Relaxed surfaces of Au4Ge5P3 (P1)

Miller indices refer to the conventional cell with roughly a = 7.4 Å, b = 6.2 Å, c = 6.2 Å, alpha = 90.0°, beta = 119.4°, gamma = 90.0°. A slab's termination, or an adsorbate's site, needn't be the most stable one. Unless it was free, the lattice is the bulk crystal's, which may come from another functional.

A (100) slab (8 Au, 10 Ge and 6 P atoms), relaxed in RPBE with the first 12 atoms held:
24
Lattice="6.2131 0 0 0.113 6.2761 0 0 0 25.4141" pbc="T T F"
P 5.402 1.852 10.519
P 0.831 4.996 10.57
Au 1.482 2.673 10.972
Au 4.768 5.819 10.971
Ge 2.284 0.311 11.455
Ge 3.872 3.466 11.489
Ge 2.265 0.029 13.934
P 3.909 3.203 13.925
Au 4.599 0.908 14.435
Au 1.63 3.946 14.446
Ge 5.471 4.793 14.914
Ge 0.748 1.639 15.036
P 3.825 0.494 7.043
Ge 2.407 3.526 7.467
Au 1.568 1.21 7.573
Au 4.672 4.5 7.579
Ge 5.345 2.026 8.08
Ge 0.782 5.248 8.218
P 5.253 4.532 17.293
Ge 2.202 3.014 17.352
P 0.581 1.346 17.452
Au 4.529 2.171 17.618
Au 1.353 5.329 17.704
Ge 3.719 6.124 18.187

A (100) slab (8 Au, 10 Ge and 6 P atoms), relaxed in RPBE with the first 12 atoms held:
24
Lattice="6.2131 0 0 0.113 6.2761 0 0 0 25.4141" pbc="T T F"
P 3.825 0.494 5.793
Ge 2.407 3.526 6.217
Au 1.568 1.21 6.323
Au 4.672 4.5 6.329
Ge 5.345 2.026 6.83
Ge 0.782 5.248 6.968
P 5.402 1.852 9.269
P 0.831 4.996 9.32
Au 1.482 2.673 9.722
Au 4.768 5.819 9.721
Ge 2.284 0.311 10.205
Ge 3.872 3.466 10.239
P 4 3.136 12.651
Ge 2.441 6.207 12.69
Au 4.66 0.844 13.163
Au 1.767 3.862 13.385
Ge 5.531 4.723 13.614
Ge 0.8 1.529 13.904
P 5.255 4.441 16.014
Ge 2.199 2.932 16.075
P 0.577 1.261 16.307
Au 4.522 2.091 16.378
Au 1.342 5.241 16.484
Ge 3.719 6.032 16.884

A (100) slab with H added as an adsorbate (8 Au, 10 Ge, 1 H and 6 P atoms), relaxed in RPBE with the first 12 atoms held:
25
Lattice="6.2131 0 0 0.113 6.2761 0 0 0 25.4141" pbc="T T F"
P 3.825 0.494 5.793
Ge 2.407 3.526 6.217
Au 1.568 1.21 6.323
Au 4.672 4.5 6.329
Ge 5.345 2.026 6.83
Ge 0.782 5.248 6.968
P 5.402 1.852 9.269
P 0.831 4.996 9.32
Au 1.482 2.673 9.722
Au 4.768 5.819 9.721
Ge 2.284 0.311 10.205
Ge 3.872 3.466 10.239
P 3.993 3.149 12.647
Ge 2.445 6.225 12.69
Au 4.669 0.857 13.145
Au 1.751 3.88 13.349
Ge 5.532 4.74 13.602
Ge 0.809 1.548 13.897
P 5.318 4.417 15.983
Ge 2.214 2.899 16.104
P 0.587 1.239 16.325
Au 4.547 2.076 16.324
Au 1.396 5.23 16.415
Ge 3.777 6.008 16.879
H 3.993 5.864 18.428

A (100) slab with H added as an adsorbate (8 Au, 10 Ge, 1 H and 6 P atoms), relaxed in RPBE with the first 12 atoms held:
25
Lattice="6.2131 0 0 0.113 6.2761 0 0 0 25.4141" pbc="T T F"
Ge 3.719 6.124 5.977
Au 4.529 2.171 6.546
Au 1.353 5.329 6.461
P 0.581 1.346 6.713
Ge 2.202 3.014 6.812
P 5.253 4.532 6.871
Ge 0.748 1.639 9.128
Ge 5.471 4.793 9.25
Au 4.599 0.908 9.73
Au 1.63 3.946 9.718
Ge 2.265 0.029 10.23
P 3.909 3.203 10.239
Ge 2.264 0.396 12.71
Ge 3.859 3.537 12.662
Au 1.47 2.749 13.181
Au 4.747 5.895 13.173
P 5.396 1.923 13.629
P 0.802 5.068 13.553
Ge 0.885 5.197 15.913
Ge 5.409 2.194 16.032
Au 1.51 1.296 16.605
Au 4.693 4.571 16.582
P 3.825 0.586 16.932
Ge 2.401 3.625 17.099
H 4.083 0.856 18.311

A (100) slab with Cl added as an adsorbate (8 Au, 1 Cl, 10 Ge and 6 P atoms), relaxed in RPBE with the first 12 atoms held:
25
Lattice="6.2131 0 0 0.113 6.2761 0 0 0 25.4141" pbc="T T F"
P 3.825 0.494 5.793
Ge 2.407 3.526 6.217
Au 1.568 1.21 6.323
Au 4.672 4.5 6.329
Ge 5.345 2.026 6.83
Ge 0.782 5.248 6.968
P 5.402 1.852 9.269
P 0.831 4.996 9.32
Au 1.482 2.673 9.722
Au 4.768 5.819 9.721
Ge 2.284 0.311 10.205
Ge 3.872 3.466 10.239
Ge 2.125 0.005 12.702
P 3.801 3.164 12.669
Au 1.535 3.934 13.144
Au 4.431 0.875 13.29
Ge 5.378 4.745 13.604
Ge 0.601 1.67 13.662
P 0.53 1.441 16.027
P 5.248 4.515 16.044
Ge 3.634 6.223 16.016
Au 4.46 2.25 16.348
Au 1.29 5.375 16.299
Ge 2.113 3.041 16.873
Cl 1.935 2.878 19.088

A (100) slab with Cl added as an adsorbate (8 Au, 1 Cl, 10 Ge and 6 P atoms), relaxed in RPBE with the first 12 atoms held:
25
Lattice="6.2131 0 0 0.113 6.2761 0 0 0 25.4141" pbc="T T F"
Ge 3.719 6.124 5.977
Au 4.529 2.171 6.546
Au 1.353 5.329 6.461
P 0.581 1.346 6.713
Ge 2.202 3.014 6.812
P 5.253 4.532 6.871
Ge 0.748 1.639 9.128
Ge 5.471 4.793 9.25
Au 4.599 0.908 9.73
Au 1.63 3.946 9.718
Ge 2.265 0.029 10.23
P 3.909 3.203 10.239
Ge 2.269 0.396 12.709
Ge 3.869 3.53 12.663
Au 1.473 2.754 13.196
Au 4.755 5.896 13.177
P 5.398 1.931 13.637
P 0.822 5.073 13.606
Ge 0.731 5.319 15.951
Ge 5.331 2.082 16.07
Au 1.567 1.309 16.536
Au 4.608 4.557 16.595
P 3.799 0.594 17.106
Ge 2.285 3.674 17.161
Cl 1.89 3.959 19.312

A (100) slab (8 Au, 10 Ge and 6 P atoms), relaxed in RPBE with the first 12 atoms held:
24
Lattice="6.2131 0 0 0.113 6.2761 0 0 0 25.4141" pbc="T T F"
Ge 3.719 6.124 5.977
Au 4.529 2.171 6.546
Au 1.353 5.329 6.461
P 0.581 1.346 6.713
Ge 2.202 3.014 6.812
P 5.253 4.532 6.871
Ge 0.748 1.639 9.128
Ge 5.471 4.793 9.25
Au 4.599 0.908 9.73
Au 1.63 3.946 9.718
Ge 2.265 0.029 10.23
P 3.909 3.203 10.239
Ge 2.283 0.405 12.708
Ge 3.894 3.527 12.668
Au 1.499 2.758 13.22
Au 4.768 5.897 13.153
P 5.421 1.92 13.632
P 0.826 5.078 13.559
Ge 0.761 5.32 15.918
Ge 5.343 2.082 16.072
Au 4.661 4.551 16.549
Au 1.569 1.268 16.563
Ge 2.391 3.586 16.592
P 3.824 0.54 17.094
